Relaxed structures: I4/m Nb5Se4(100) on Ibam SiS2(100)

5 cells of Nb5Se4(100) on 3 of SiS2(100), with [010] along [010]; the film is strained by −3.8% and −4.2% in the plane and +4.4% along its normal. The learned potential PET-MAD placed the film on the substrate, for up to three pairs of terminations. DFT then relaxed up to 6 Å on each side of the interface, with the rest of the substrate held and the rest of the film rigid, and the same atoms of each slab alone.

The interface (75 Nb, 84 S, 60 Se and 42 Si atoms), relaxed in r2SCAN+rVV10:
261
Lattice="0 9.4937 0 -16.5736 0 0 0 0 50.4" pbc="T T F"
S -16.557 1.127 6.978
S -11.033 1.127 6.978
S -5.508 1.127 6.978
S -13.794 8.351 6.969
S -8.27 8.351 6.969
S -2.745 8.351 6.969
Si -15.175 9.482 8.136
Si -12.413 9.481 8.137
Si -9.651 9.482 8.136
Si -6.888 9.481 8.137
Si -4.126 9.482 8.136
Si -1.364 9.481 8.137
S -13.794 1.13 9.291
S -8.269 1.13 9.291
S -2.745 1.13 9.291
S -16.555 8.331 9.283
S -11.031 8.331 9.283
S -5.506 8.331 9.283
S -16.564 3.623 9.833
S -11.04 3.623 9.833
S -5.515 3.623 9.833
S -13.802 5.868 9.84
S -8.278 5.868 9.84
S -2.753 5.868 9.84
Si -15.184 4.743 11.01
Si -12.422 4.742 11.009
Si -9.659 4.743 11.01
Si -6.897 4.742 11.009
Si -4.135 4.743 11.01
Si -1.373 4.742 11.009
S -13.802 3.606 12.17
S -8.277 3.606 12.17
S -2.753 3.606 12.17
S -16.565 5.869 12.179
S -11.04 5.869 12.179
S -5.516 5.869 12.179
S -11.049 1.128 12.639
S -5.524 1.128 12.639
S 0 1.128 12.639
S -13.811 8.365 12.639
S -8.287 8.365 12.639
S -2.762 8.365 12.639
Si -15.193 0 13.806
Si -12.43 0 13.806
Si -9.668 0 13.806
Si -6.906 0 13.806
Si -4.143 0 13.806
Si -1.381 0 13.806
S -13.811 1.128 14.973
S -8.287 1.128 14.973
S -2.762 1.128 14.973
S -11.049 8.365 14.973
S -5.524 8.365 14.973
S 0 8.365 14.973
S -11.049 3.619 15.428
S -5.524 3.619 15.428
S 0 3.619 15.428
S -13.811 5.875 15.428
S -8.287 5.875 15.428
S -2.762 5.875 15.428
Si -15.193 4.747 16.596
Si -12.43 4.747 16.596
Si -9.668 4.747 16.596
Si -6.906 4.747 16.596
Si -4.143 4.747 16.596
Si -1.381 4.747 16.596
S -13.811 3.619 17.763
S -8.287 3.619 17.763
S -2.762 3.619 17.763
S -11.049 5.875 17.763
S -5.524 5.875 17.763
S 0 5.875 17.763
S -11.049 1.128 18.218
S -5.524 1.128 18.218
S 0 1.128 18.218
S -13.811 8.365 18.218
S -8.287 8.365 18.218
S -2.762 8.365 18.218
Si -15.193 0 19.385
Si -12.43 0 19.385
Si -9.668 0 19.385
Si -6.906 0 19.385
Si -4.143 0 19.385
Si -1.381 0 19.385
S -13.811 1.128 20.553
S -8.287 1.128 20.553
S -2.762 1.128 20.553
S -11.049 8.365 20.553
S -5.524 8.365 20.553
S 0 8.365 20.553
S -11.09 3.549 20.938
S -5.493 3.549 20.936
S -8.291 5.825 20.9
S -2.735 5.867 21.05
S -0.004 3.531 21.089
S -13.848 5.868 21.052
Si -12.428 4.704 22.14
Si -9.669 4.679 22.058
Si -6.912 4.679 22.057
Si -4.156 4.704 22.137
Si -15.197 4.697 22.225
Si -1.387 4.696 22.224
S -8.29 3.518 23.191
S -11.004 5.837 23.239
S -5.578 5.838 23.238
S -13.774 3.579 23.349
S -2.811 3.577 23.347
S -0.006 5.813 23.399
S -8.297 8.73 23.625
S -13.918 8.676 24.073
S -2.673 8.675 24.07
S -11.136 1.408 24.244
S -5.456 1.407 24.24
S -0.009 1.596 24.857
Si -9.649 0.102 25.015
Si -6.942 0.102 25.013
Si -12.398 0.044 25.284
Si -4.194 0.043 25.281
Si -15.169 0.132 25.515
Si -1.424 0.132 25.514
S -10.904 8.145 25.946
S -5.688 8.143 25.943
S -0.01 8.21 26.273
S -8.295 1.021 26.376
Se -11.635 4.467 26.605
Se -4.964 4.466 26.605
Se -14.939 4.589 26.615
Se -1.659 4.59 26.615
Se -8.3 4.721 26.589
S -13.636 0.899 26.82
S -2.958 0.899 26.818
Nb -13.26 6.103 28.029
Nb -3.339 6.103 28.029
Nb -10.052 6.185 28.004
Nb -6.546 6.184 28.004
Nb -0.012 6.192 28.05
Nb -13.297 3.588 28.498
Nb -3.302 3.588 28.498
Nb -0.013 3.643 28.502
Nb -9.932 3.671 28.481
Nb -6.667 3.671 28.481
Se -8.299 7.899 29.191
Se -14.915 7.901 29.288
Se -11.645 7.929 29.303
Se -4.953 7.929 29.303
Se -1.684 7.901 29.287
Nb -14.927 5.222 30.032
Nb -11.619 5.225 30.024
Nb -4.98 5.225 30.024
Nb -1.672 5.223 30.032
Nb -8.299 5.256 29.997
Se -11.607 2.469 30.34
Se -8.299 2.483 30.335
Se -4.992 2.469 30.34
Se -14.935 2.461 30.359
Se -1.663 2.461 30.359
Nb -13.273 7.135 31.233
Nb -3.326 7.135 31.233
Nb -0.013 7.136 31.228
Nb -9.952 7.151 31.202
Nb -6.646 7.151 31.202
Nb -13.268 3.891 31.875
Nb -9.948 3.905 31.863
Nb -6.65 3.905 31.863
Nb -3.331 3.891 31.875
Nb -0.013 3.901 31.875
Se -13.27 9.465 32.186
Se -9.954 9.468 32.182
Se -6.644 9.468 32.182
Se -3.328 9.465 32.186
Se -0.013 9.463 32.187
Se -14.93 5.754 32.787
Se -11.604 5.763 32.776
Se -8.299 5.767 32.765
Se -4.995 5.763 32.776
Se -1.669 5.754 32.787
Nb -14.926 1.778 33.046
Nb -11.614 1.786 33.04
Nb -8.299 1.785 33.04
Nb -4.985 1.786 33.04
Nb -1.673 1.778 33.046
Nb -14.929 8.113 33.768
Nb -11.614 8.113 33.768
Nb -8.299 8.113 33.768
Nb -4.985 8.113 33.768
Nb -1.67 8.113 33.768
Se -13.271 3.315 34.458
Se -9.956 3.315 34.458
Se -6.642 3.315 34.458
Se -3.327 3.315 34.458
Se -0.012 3.315 34.458
Nb -13.272 0.519 35.045
Nb -9.957 0.519 35.045
Nb -6.643 0.519 35.045
Nb -3.328 0.519 35.045
Nb -0.013 0.519 35.045
Se -13.271 7.216 35.638
Se -9.956 7.216 35.638
Se -6.641 7.216 35.638
Se -3.327 7.216 35.638
Se -0.012 7.216 35.638
Nb -14.929 2.413 36.328
Nb -11.614 2.413 36.328
Nb -8.299 2.413 36.328
Nb -4.984 2.413 36.328
Nb -1.67 2.413 36.328
Nb -14.928 8.761 37.04
Nb -11.613 8.761 37.04
Nb -8.298 8.761 37.04
Nb -4.984 8.761 37.04
Nb -1.669 8.761 37.04
Se -14.927 4.78 37.304
Se -11.612 4.78 37.304
Se -8.298 4.78 37.304
Se -4.983 4.78 37.304
Se -1.668 4.78 37.304
Se -13.271 1.051 37.915
Se -9.956 1.051 37.915
Se -6.641 1.051 37.915
Se -3.327 1.051 37.915
Se -0.012 1.051 37.915
Nb -13.269 6.623 38.198
Nb -9.954 6.623 38.198
Nb -6.639 6.623 38.198
Nb -3.325 6.623 38.198
Nb -0.01 6.623 38.198
Nb -13.269 3.388 38.876
Nb -9.954 3.388 38.876
Nb -6.639 3.388 38.876
Nb -3.325 3.388 38.876
Nb -0.01 3.388 38.876
Se -14.928 8.054 39.732
Se -11.613 8.054 39.732
Se -8.298 8.054 39.732
Se -4.984 8.054 39.732
Se -1.669 8.054 39.732
Nb -14.924 5.315 40.051
Nb -11.609 5.315 40.051
Nb -8.294 5.315 40.051
Nb -4.98 5.315 40.051
Nb -1.665 5.315 40.051
Se -14.927 2.71 40.862
Se -11.612 2.71 40.862
Se -8.298 2.71 40.862
Se -4.983 2.71 40.862
Se -1.668 2.71 40.862
Nb -13.267 6.959 41.586
Nb -9.953 6.959 41.586
Nb -6.638 6.959 41.586
Nb -3.323 6.959 41.586
Nb -0.009 6.959 41.586
Nb -13.27 4.472 42.12
Nb -9.955 4.472 42.12
Nb -6.641 4.472 42.12
Nb -3.326 4.472 42.12
Nb -0.011 4.472 42.12
Se -14.923 6.082 43.518
Se -11.609 6.082 43.518
Se -8.294 6.082 43.518
Se -4.979 6.082 43.518
Se -1.665 6.082 43.518

The strained slab of I4/m Nb5Se4(100) alone (75 Nb and 60 Se atoms), relaxed in r2SCAN+rVV10:
135
Lattice="0 9.4937 0 -16.5736 0 0 0 0 30.24" pbc="T T F"
Se -14.931 4.393 6.676
Se -11.616 4.393 6.676
Se -8.301 4.393 6.676
Se -4.986 4.393 6.676
Se -1.672 4.393 6.676
Nb -13.273 6.001 8.07
Nb -9.958 6.001 8.07
Nb -6.644 6.001 8.07
Nb -3.329 6.001 8.07
Nb -0.014 6.001 8.07
Nb -13.273 3.536 8.604
Nb -9.958 3.536 8.604
Nb -6.644 3.536 8.604
Nb -3.329 3.536 8.604
Nb -0.014 3.536 8.604
Se -14.931 7.815 9.25
Se -11.616 7.815 9.25
Se -8.301 7.815 9.25
Se -4.986 7.815 9.25
Se -1.672 7.815 9.25
Nb -14.931 5.167 10.092
Nb -11.616 5.167 10.092
Nb -8.301 5.167 10.092
Nb -4.986 5.167 10.092
Nb -1.672 5.167 10.092
Se -14.931 2.409 10.451
Se -11.616 2.409 10.451
Se -8.301 2.409 10.451
Se -4.986 2.409 10.451
Se -1.672 2.409 10.451
Nb -13.273 7.101 11.244
Nb -9.959 7.101 11.244
Nb -6.644 7.101 11.244
Nb -3.329 7.101 11.244
Nb -0.014 7.101 11.244
Nb -13.273 3.86 11.954
Nb -9.958 3.86 11.954
Nb -6.644 3.86 11.954
Nb -3.329 3.86 11.954
Nb -0.014 3.86 11.954
Se -13.273 9.414 12.245
Se -9.959 9.414 12.245
Se -6.644 9.414 12.245
Se -3.329 9.414 12.245
Se -0.014 9.414 12.245
Se -14.93 5.734 12.83
Se -11.616 5.734 12.83
Se -8.301 5.734 12.83
Se -4.986 5.734 12.83
Se -1.672 5.734 12.83
Nb -14.931 1.731 13.121
Nb -11.616 1.731 13.121
Nb -8.301 1.731 13.121
Nb -4.987 1.731 13.121
Nb -1.672 1.731 13.121
Nb -14.931 8.073 13.839
Nb -11.616 8.073 13.839
Nb -8.301 8.073 13.839
Nb -4.987 8.073 13.839
Nb -1.672 8.073 13.839
Se -13.273 3.275 14.528
Se -9.958 3.275 14.528
Se -6.643 3.275 14.528
Se -3.329 3.275 14.528
Se -0.014 3.275 14.528
Nb -13.274 0.479 15.116
Nb -9.959 0.479 15.116
Nb -6.645 0.479 15.116
Nb -3.33 0.479 15.116
Nb -0.015 0.479 15.116
Se -13.273 7.175 15.709
Se -9.958 7.175 15.709
Se -6.643 7.175 15.709
Se -3.329 7.175 15.709
Se -0.014 7.175 15.709
Nb -14.93 2.372 16.399
Nb -11.616 2.372 16.399
Nb -8.301 2.372 16.399
Nb -4.986 2.372 16.399
Nb -1.672 2.372 16.399
Nb -14.93 8.721 17.111
Nb -11.615 8.721 17.111
Nb -8.3 8.721 17.111
Nb -4.985 8.721 17.111
Nb -1.671 8.721 17.111
Se -14.929 4.74 17.375
Se -11.614 4.74 17.375
Se -8.3 4.74 17.375
Se -4.985 4.74 17.375
Se -1.67 4.74 17.375
Se -13.273 1.011 17.986
Se -9.958 1.011 17.986
Se -6.643 1.011 17.986
Se -3.328 1.011 17.986
Se -0.014 1.011 17.986
Nb -13.271 6.582 18.269
Nb -9.956 6.582 18.269
Nb -6.641 6.582 18.269
Nb -3.327 6.582 18.269
Nb -0.012 6.582 18.269
Nb -13.271 3.347 18.946
Nb -9.956 3.347 18.946
Nb -6.641 3.347 18.946
Nb -3.326 3.347 18.946
Nb -0.012 3.347 18.946
Se -14.929 8.013 19.803
Se -11.615 8.013 19.803
Se -8.3 8.013 19.803
Se -4.985 8.013 19.803
Se -1.67 8.013 19.803
Nb -14.926 5.275 20.122
Nb -11.611 5.275 20.122
Nb -8.296 5.275 20.122
Nb -4.982 5.275 20.122
Nb -1.667 5.275 20.122
Se -14.929 2.67 20.933
Se -11.614 2.67 20.933
Se -8.299 2.67 20.933
Se -4.985 2.67 20.933
Se -1.67 2.67 20.933
Nb -13.269 6.919 21.657
Nb -9.954 6.919 21.657
Nb -6.64 6.919 21.657
Nb -3.325 6.919 21.657
Nb -0.01 6.919 21.657
Nb -13.272 4.432 22.191
Nb -9.957 4.432 22.191
Nb -6.642 4.432 22.191
Nb -3.328 4.432 22.191
Nb -0.013 4.432 22.191
Se -14.925 6.041 23.589
Se -11.61 6.041 23.589
Se -8.296 6.041 23.589
Se -4.981 6.041 23.589
Se -1.666 6.041 23.589
